Relaxed crystal structures

Ta2Se (P4/nmm), relaxed in vdW-DF3-opt2:
{"group": "P4/nmm", "origin": 2, "cell": {"a": 3.372, "c": 9.921}, "sites": [["Ta", "2c", 0.25, 0.25, 0.0762], ["Ta", "2c", 0.25, 0.25, 0.7598], ["Se", "2c", 0.25, 0.25, 0.3644]]}

TaSe2 (P-3m1), relaxed in vdW-DF3-opt2:
{"group": "P-3m1", "cell": {"a": 3.46, "c": 6.243}, "sites": [["Ta", "1a", 0, 0, 0], ["Se", "2d", "1/3", "2/3", 0.2669]]}

Ta3Mo2Se2 (I4/mmm), relaxed in vdW-DF3-opt2:
{"group": "I4/mmm", "cell": {"a": 3.314, "c": 23.166}, "sites": [["Ta", "2a", 0, 0, 0], ["Ta", "4e", 0, 0, 0.1322], ["Mo", "4e", 0, 0, 0.433], ["Se", "4e", 0, 0, 0.3113]]}

Hf2Ta3Se2 (I4/mmm), relaxed in vdW-DF3-opt2:
{"group": "I4/mmm", "cell": {"a": 3.461, "c": 22.714}, "sites": [["Ta", "2a", 0, 0, 0], ["Hf", "4e", 0, 0, 0.1432], ["Ta", "4e", 0, 0, 0.4333], ["Se", "4e", 0, 0, 0.3065]]}

Ta2B3Se (P-3m1), relaxed in PBE:
{"group": "P-3m1", "cell": {"a": 3.179, "c": 17.804}, "sites": [["Ta", "2c", 0, 0, 0.0917], ["Ta", "2c", 0, 0, 0.2711], ["B", "2d", "1/3", "2/3", 0.0009], ["B", "2d", "1/3", "2/3", 0.1836], ["B", "2d", "1/3", "2/3", 0.817], ["Se", "2d", "1/3", "2/3", 0.3736]]}

Ta2B3Se (P-3m1), relaxed in vdW-DF3-opt2:
{"group": "P-3m1", "cell": {"a": 3.167, "c": 16.572}, "sites": [["Ta", "2c", 0, 0, 0.0979], ["Ta", "2c", 0, 0, 0.2903], ["B", "2d", "1/3", "2/3", 0.0008], ["B", "2d", "1/3", "2/3", 0.1964], ["B", "2d", "1/3", "2/3", 0.8041], ["Se", "2d", "1/3", "2/3", 0.4006]]}

Ta2NbSe2 (I4/mmm), relaxed in vdW-DF3-opt2:
{"group": "I4/mmm", "cell": {"a": 3.388, "c": 16.857}, "sites": [["Nb", "2a", 0, 0, 0], ["Ta", "4e", 0, 0, 0.4091], ["Se", "4e", 0, 0, 0.1664]]}
